Relaxed structures from a DFT study of C on Si's site near the interface of nitrided SiO2 on the polar faces of 4H-SiC

They can include metastable forms and reference structures, such as a clean host or a free molecule. Learned potentials proposed many of the starting structures, and made any amorphous part.

A periodic cell (C167H6N26O124Si243, charge +1, net moment 1 μB), relaxed in HSE06:
566
Lattice="10.6704 11.089 0 -11.524 11.089 0 -0.4669 -0.38 26.8402" pbc="T T T"
C -3.539 11.795 0.567
C 7.561 11.791 0.564
C 3.286 7.294 0.71
C 0.201 7.949 0.69
C -9.494 13.153 0.734
C 1.6 13.154 0.733
C 2.856 18.386 0.712
C -0.226 19.037 0.705
C -0.969 2.942 0.821
C -4.764 6.52 0.763
C -1.399 14.033 0.826
C -5.189 17.607 0.777
C 1.213 5.062 0.888
N -2.727 8.792 0.911
N 8.375 8.789 0.927
N -5.695 9.57 0.896
N 5.405 9.569 0.9
N -0.557 10.976 0.923
N 10.543 10.972 0.93
C 0.783 16.153 0.892
N -1.854 5.827 1.029
N -8.65 10.253 0.973
N 2.447 10.253 0.968
N -6.52 12.469 0.958
N 4.576 12.469 0.952
N -4.432 14.7 1.008
N 6.663 14.699 0.993
N -7.332 15.376 1.008
N 3.761 15.377 1
N -2.28 16.916 1.043
Si -6.075 7.858 1.302
Si 5.024 7.857 1.307
Si 1.988 8.554 1.347
Si -1.054 9.293 1.311
Si -3.997 10.012 1.275
Si 7.102 10.011 1.28
Si -1.798 12.228 1.33
Si 9.301 12.226 1.329
Si -1.478 20.38 1.327
Si 0.763 3.335 1.444
Si -2.328 4.139 1.446
Si 2.943 5.52 1.448
Si -3.056 7.081 1.417
Si -6.96 10.761 1.387
Si 4.136 10.762 1.387
Si -9.949 11.417 1.38
Si 1.147 11.418 1.378
Si -4.846 12.996 1.379
Si 6.252 12.994 1.368
Si -7.766 13.681 1.387
Si 3.328 13.682 1.384
Si 0.335 14.425 1.447
Si 2.514 16.611 1.447
Si -3.48 18.168 1.432
Si 1.559 19.644 1.358
Si -0.165 6.255 1.478
Si -2.752 15.228 1.46
Si -5.685 15.867 1.469
Si 5.41 15.87 1.452
Si -0.592 17.342 1.493
C -6.109 7.777 3.216
C 4.989 7.775 3.22
C 1.988 8.501 3.244
C -0.976 9.245 3.222
C -3.972 10.034 3.203
C 7.126 10.033 3.208
C -1.847 12.229 3.234
C 9.255 12.227 3.235
C -1.396 20.335 3.243
C 0.741 3.339 3.313
C -2.275 4.092 3.31
C 2.878 5.566 3.317
C -0.125 6.297 3.328
C -3.125 7.062 3.29
C -6.958 10.735 3.272
C 4.138 10.737 3.271
C -9.948 11.476 3.271
C 1.147 11.473 3.267
C 6.28 12.948 3.259
C -4.823 12.951 3.275
C -7.818 13.682 3.283
C 3.281 13.685 3.278
C 0.314 14.428 3.314
C -2.698 15.181 3.327
C -5.676 15.914 3.338
C 5.423 15.922 3.317
C 2.449 16.66 3.315
C -0.552 17.383 3.345
C -3.549 18.149 3.307
C 1.557 19.596 3.26
Si 0.298 1.609 3.898
Si 2.45 3.831 3.927
Si -0.562 4.572 3.918
Si -3.549 5.335 3.927
Si 4.578 6.067 3.924
Si 1.585 6.792 3.917
Si -1.415 7.547 3.91
Si -4.404 8.303 3.869
Si 6.694 8.303 3.877
Si -7.391 9.007 3.877
Si 3.705 9.009 3.876
Si 0.718 9.743 3.883
Si -2.263 10.492 3.856
Si 8.834 10.492 3.863
Si -5.25 11.232 3.893
Si 5.845 11.233 3.892
Si -8.239 11.96 3.9
Si 2.855 11.963 3.905
Si -0.132 12.699 3.899
Si -3.124 13.446 3.909
Si 7.976 13.446 3.899
Si -6.115 14.177 3.933
Si 4.995 14.182 3.909
Si 2.022 14.924 3.927
Si -0.982 15.655 3.941
Si -3.974 16.42 3.946
Si 4.151 17.156 3.916
Si 1.158 17.883 3.926
Si -1.838 18.635 3.928
Si 0.295 20.846 3.906
C 0.303 1.617 5.798
C 2.438 3.831 5.818
C -0.571 4.591 5.791
C -3.552 5.333 5.806
C 4.572 6.065 5.809
C 1.582 6.793 5.807
C -1.419 7.549 5.794
C -4.408 8.288 5.777
C 6.69 8.287 5.784
C -7.388 9.004 5.785
C 3.707 9.006 5.782
C 0.723 9.74 5.78
C -2.265 10.487 5.761
C 8.834 10.487 5.768
C -5.249 11.227 5.794
C 5.846 11.23 5.791
C -8.226 11.954 5.792
C 2.858 11.967 5.798
C -0.134 12.702 5.79
C -3.125 13.445 5.801
C 7.983 13.445 5.792
C -6.132 14.173 5.843
C 5.002 14.185 5.797
C 2.015 14.93 5.81
C -0.983 15.665 5.82
C -3.981 16.415 5.827
C 4.146 17.156 5.802
C 1.154 17.893 5.816
C -1.838 18.641 5.816
C 0.308 20.865 5.827
Si 0.716 3.355 6.383
Si -2.28 4.094 6.399
Si 2.87 5.565 6.417
Si -0.139 6.32 6.403
Si -3.125 7.056 6.416
Si -6.104 7.783 6.42
Si 4.99 7.788 6.423
Si 2.004 8.517 6.424
Si -0.984 9.267 6.411
Si -3.967 10 6.409
Si 7.125 10.003 6.41
Si -6.948 10.72 6.411
Si 4.137 10.732 6.416
Si -9.913 11.514 6.435
Si 1.15 11.463 6.402
Si -1.841 12.204 6.399
Si 9.261 12.204 6.395
Si -4.829 12.948 6.425
Si 6.276 12.951 6.418
Si -7.85 13.657 6.447
Si 3.297 13.693 6.415
Si 0.304 14.429 6.416
Si -2.699 15.178 6.418
Si -5.691 15.909 6.438
Si 5.416 15.916 6.422
Si 2.443 16.659 6.421
Si -0.56 17.401 6.421
Si -3.551 18.145 6.429
Si 1.581 19.614 6.431
Si -1.404 20.366 6.428
C 0.55 3.52 8.211
C -1.397 1.11 8.272
C -2.307 4.108 8.269
C -5.263 4.825 8.309
C 2.872 5.553 8.294
C -0.153 6.346 8.277
C -3.124 7.053 8.309
C -6.105 7.774 8.312
C 4.991 7.776 8.313
C -9.095 8.533 8.328
C 2.006 8.511 8.321
C -0.982 9.274 8.305
C -3.967 9.995 8.303
C 7.13 9.997 8.304
C -6.94 10.708 8.313
C 4.14 10.727 8.312
C 1.154 11.456 8.282
C -1.844 12.201 8.277
C -4.84 12.954 8.313
C 6.28 12.951 8.306
C 3.304 13.696 8.293
C 0.305 14.431 8.297
C -2.708 15.181 8.289
C -5.72 15.876 8.326
C 2.444 16.661 8.299
C -0.563 17.41 8.297
C -3.546 18.138 8.321
C -1.371 20.396 8.321
C -9.824 11.658 8.383
C -7.993 13.568 8.39
Si -1.058 2.849 8.851
Si -3.988 3.596 8.93
Si 1.151 5.151 8.876
Si -1.84 5.816 8.922
Si -4.827 6.543 8.943
Si 6.258 6.538 8.949
Si 0.288 8.044 8.947
Si -2.681 8.775 8.938
Si 8.422 8.788 8.944
Si -5.658 9.477 8.949
Si 5.421 9.495 8.947
Si -0.546 10.992 8.936
Si -3.539 11.715 8.94
Si 7.561 11.717 8.932
Si 4.569 12.455 8.938
Si 1.607 13.169 8.888
Si -1.436 13.931 8.87
Si -4.403 14.681 8.945
Si 3.71 15.419 8.95
Si 0.733 16.19 8.895
Si -2.259 16.897 8.939
Si -0.08 -0.046 8.97
Si 4.088 4.292 8.985
Si -7.805 7.281 8.963
Si 3.29 7.279 8.956
Si -8.616 10.22 8.985
Si 2.431 10.237 8.954
Si -6.51 12.404 8.966
C -9.153 12.845 9.04
Si -0.134 19.121 8.961
C -9.397 13.086 10.506
C -1.009 2.824 10.686
C 1.177 5.107 10.723
C 1.623 13.153 10.747
C -1.436 13.922 10.717
C -3.956 3.593 10.819
C -1.82 5.798 10.818
C -4.816 6.539 10.836
C -2.676 8.775 10.83
C -5.673 9.474 10.846
C 5.418 9.48 10.845
C -0.531 10.99 10.839
C -3.527 11.716 10.832
C 7.566 11.719 10.825
C -6.509 12.436 10.836
C 4.569 12.452 10.831
C -4.383 14.682 10.834
C 0.742 16.196 10.753
C -2.249 16.888 10.837
C -5.246 17.63 10.839
C -3.104 19.868 10.833
C -7.81 7.263 10.864
C 3.284 7.267 10.858
C 0.284 8.017 10.851
C -8.653 10.209 10.869
C 2.427 10.226 10.863
C -11.628 10.992 10.85
C -7.373 15.417 10.867
C 3.724 15.414 10.856
C -0.142 19.105 10.864
Si 0.76 3.311 11.012
Si 0.31 14.42 11.143
Si -1.39 1.143 11.43
Si -2.227 4.06 11.413
Si -3.101 7.043 11.428
Si -1.806 12.23 11.439
Si -4.804 12.957 11.445
Si 6.275 12.959 11.435
Si -7.789 13.685 11.429
Si -2.652 15.15 11.441
Si -3.53 18.135 11.434
Si -5.227 4.816 11.477
Si 2.846 5.544 11.486
Si -0.116 6.274 11.467
Si -6.103 7.741 11.496
Si 4.989 7.749 11.492
Si -9.106 8.476 11.493
Si 1.988 8.493 11.482
Si -0.974 9.278 11.474
Si -3.967 9.993 11.456
Si 7.122 9.998 11.453
Si -6.938 10.709 11.475
Si 4.144 10.723 11.46
Si -9.925 11.457 11.474
Si 1.168 11.481 11.503
Si 3.281 13.685 11.461
Si -5.649 15.911 11.482
Si 2.422 16.622 11.494
Si -0.544 17.36 11.494
Si -1.404 20.363 11.478
C 0.802 3.26 12.751
C 0.313 14.413 12.866
C -1.361 1.165 13.317
C -2.173 4.035 13.319
C -3.087 7.049 13.289
C -3.979 10.001 13.338
C 7.115 10.006 13.335
C 4.143 10.707 13.347
C -1.789 12.253 13.335
C -4.83 12.965 13.307
C 6.266 12.969 13.301
C -7.828 13.679 13.328
C -3.52 18.145 13.295
C -5.178 4.823 13.388
C 2.831 5.49 13.411
C -0.112 6.232 13.408
C -6.119 7.711 13.414
C 4.973 7.715 13.409
C -9.121 8.473 13.37
C 1.973 8.474 13.364
C -0.978 9.303 13.381
C -6.947 10.698 13.352
C -9.913 11.494 13.449
C 3.268 13.696 13.367
C -2.614 15.133 13.355
C -5.612 15.915 13.388
C 2.405 16.584 13.428
C -0.549 17.336 13.443
C -1.407 20.398 13.379
C 1.171 11.499 13.489
Si 0.376 1.821 13.829
Si 2.229 3.717 13.823
Si -0.34 4.352 13.792
Si -2.68 2.352 13.909
Si -3.412 5.319 13.907
Si -1.408 7.567 13.944
Si -7.404 8.969 13.93
Si 3.688 8.977 13.922
Si -2.287 10.547 13.945
Si 8.807 10.551 13.937
Si -5.257 11.242 13.946
Si 5.834 11.248 13.941
Si -0.061 12.923 13.89
Si -3.107 13.441 13.926
Si 1.79 14.818 13.882
Si -0.793 15.465 13.897
Si -3.851 16.418 13.921
Si 4.557 5.955 14.047
Si -4.385 8.252 13.965
Si 6.704 8.26 13.964
Si -8.177 11.965 13.984
Si 2.914 11.973 14.001
Si -6.092 14.209 13.975
Si 5.003 14.21 13.987
Si -1.842 18.667 13.955
Si -6.535 5.95 14.054
Si 1.573 6.72 14.072
Si -10.372 9.73 14.053
Si 0.726 9.734 14.064
Si 1.146 17.813 14.088
C 0.746 3.289 15.081
C 0.314 14.383 15.18
H -4.368 8.246 15.444
H 6.715 8.258 15.444
O -2.695 2.193 15.546
O -3.108 5.43 15.515
O -7.609 8.937 15.548
O 3.49 8.932 15.542
O -3.556 16.546 15.53
O -2.549 10.735 15.575
O 8.558 10.746 15.567
O -7.884 12.061 15.604
O 3.222 12.055 15.621
O -3.132 13.275 15.562
O 4.548 5.67 15.684
N -1.571 7.756 15.655
N -5.222 11.502 15.683
N 5.882 11.505 15.679
N -6.163 14.192 15.731
N 4.955 14.19 15.746
O 4.13 16.755 15.69
N -2.016 18.872 15.663
N 1.639 6.782 15.847
N 0.745 9.413 15.804
N 0.312 20.522 15.796
N 1.21 17.888 15.862
H 0.704 3.284 16.166
Si -3.6 11.842 16.19
Si 7.503 11.851 16.181
Si -8.968 8.443 16.286
Si 2.137 8.424 16.278
Si -6.47 12.555 16.279
Si 4.636 12.554 16.287
H 0.299 14.354 16.267
Si -2.082 6.296 16.416
Si -2.529 17.416 16.428
O -0.71 5.422 16.681
Si -0.607 8.761 16.689
Si -6.51 15.584 16.725
Si 4.595 15.579 16.733
O -1.157 16.542 16.692
Si -1.043 19.874 16.688
Si 0.626 6.243 17.173
Si 0.186 17.354 17.18
O -4.962 5.176 17.7
O -2.852 6.746 17.732
O 0.038 7.667 17.709
O -5.394 16.265 17.693
O -3.3 17.863 17.743
O -0.393 18.784 17.71
O 2.591 8.409 17.804
O -8.523 8.461 17.812
O -1.298 9.685 17.817
O -3.611 11.957 17.767
O 7.494 11.967 17.758
O -7.593 15.018 17.831
O 3.508 15.014 17.836
O -1.739 20.794 17.818
O -6.624 12.608 17.892
O 4.481 12.603 17.901
Si -4.2 6.343 18.513
Si -4.643 17.433 18.518
O 1.167 5.649 18.604
O 0.727 16.756 18.608
O -5.105 7.676 18.683
O 5.962 7.665 18.695
Si 3.569 13.666 18.749
O 0.302 0.652 18.817
O -0.163 11.751 18.834
Si -7.522 13.675 18.751
O 2.084 13.067 18.937
O -9.002 13.078 18.961
Si -1.082 10.463 19.214
Si -1.499 21.57 19.212
Si 2.464 8.852 19.336
O -5.081 10.339 19.303
O 6.044 10.331 19.295
O 2.051 10.413 19.339
Si -3.902 11.457 19.266
Si 7.202 11.47 19.258
Si -8.626 8.86 19.358
O -9.003 10.429 19.41
Si -9.792 11.834 19.576
Si 1.289 11.826 19.554
Si -5.553 8.832 19.727
Si 5.536 8.84 19.728
O -2.535 10.793 19.76
O 8.585 10.85 19.767
O -3.642 5.806 19.921
O -4.077 16.889 19.921
Si 0.69 6.371 20.022
O -7.141 8.747 19.968
O 3.945 8.791 19.963
Si 0.254 17.471 20.029
O -0.944 6.196 20.12
O 1.433 7.833 20.072
O -4.093 12.798 20.139
O 6.981 12.809 20.128
O -1.382 17.299 20.122
O 1.002 18.931 20.08
O -6.896 13.874 20.217
O 4.177 13.862 20.223
O -0.375 9.823 20.564
O -0.8 20.921 20.561
Si -2.284 5.502 20.747
Si -2.717 16.593 20.747
O -2.174 3.874 20.849
O -2.594 14.966 20.847
O -4.868 8.468 21.135
O 6.205 8.466 21.14
O -10.114 11.977 21.169
O 1.008 11.953 21.156
Si -3.188 2.698 21.328
Si -3.601 13.787 21.333
O 1.201 5.67 21.396
O 0.76 16.766 21.401
Si -6.392 13.7 21.74
Si 4.693 13.695 21.742
Si -10.89 10.698 21.83
Si 0.215 10.69 21.827
O -4.973 14.468 21.881
O 6.111 14.468 21.878
O -2.528 6.104 22.217
O -3.474 10.42 22.168
O 7.616 10.41 22.154
O -6.08 12.165 22.171
O 5.011 12.163 22.177
O -2.96 17.189 22.22
O -2.469 1.831 22.495
Si -4.475 9.208 22.497
Si 6.612 9.205 22.499
O -2.88 12.929 22.504
O -0.574 0.067 22.773
O -9.838 9.938 22.801
O 1.26 9.929 22.805
O -0.989 11.164 22.768
O -7.525 14.213 22.755
O 3.563 14.209 22.758
Si 1.299 5.778 23
Si -2.545 11.426 23.008
Si 8.539 11.418 22.999
Si 0.865 16.871 23.005
O -5.759 9.815 23.257
O 5.337 9.817 23.27
O -3.747 8.149 23.427
O 7.342 8.145 23.425
O 1.844 4.365 23.528
Si -3.363 6.597 23.486
O 2.344 6.914 23.466
Si -6.23 11.324 23.544
O 1.411 15.458 23.53
Si -3.792 17.684 23.491
O 1.911 18.008 23.467
Si 4.862 11.326 23.553
O -4.7 5.707 23.685
O -5.123 16.789 23.697
O -0.087 6.108 23.752
O -0.518 17.204 23.763
O -7.789 11.303 23.883
O 3.304 11.3 23.892
Si 3.193 3.663 24.034
Si 2.759 14.754 24.035
Si -9.061 10.367 24.162
Si 2.033 10.363 24.167
O -2.894 11.114 24.576
O 8.187 11.104 24.566
O -6.518 7.321 24.7
O 4.583 7.318 24.706
O 4.197 4.684 24.786
Si -5.808 5.869 24.837
Si 5.292 5.865 24.848
O -2.454 6.531 24.801
Si -8.113 7.529 24.804
Si 2.988 7.525 24.804
O -5.377 11.951 24.792
O 5.715 11.958 24.799
O 3.766 15.777 24.78
O -2.882 17.63 24.806
O -8.544 9.06 24.932
O 2.55 9.054 24.936
Si -0.97 6.049 25.104
O -10.005 11.234 25.137
O 1.086 11.234 25.137
O -8.873 13.635 25.074
O 2.217 13.637 25.075
Si -1.4 17.143 25.115
O -0.045 2.172 25.236
O -0.479 13.264 25.238
O -2.817 2.361 25.37
O -3.251 13.458 25.376
O -1.118 4.473 25.493
Si -3.918 11.957 25.524
Si 7.178 11.953 25.521
O -1.551 15.567 25.5
Si 1.433 1.664 25.692
Si 1 12.753 25.692
Si -1.358 2.913 25.842
Si -1.791 14.007 25.847
O 2.539 6.717 26.148
O -0.301 7.142 26.139
O -4.994 5.874 26.226
O -5.422 16.956 26.24
O 2.106 17.816 26.15
O -0.732 18.234 26.154
H 0.788 4.686 26.639
H 0.353 15.78 26.643
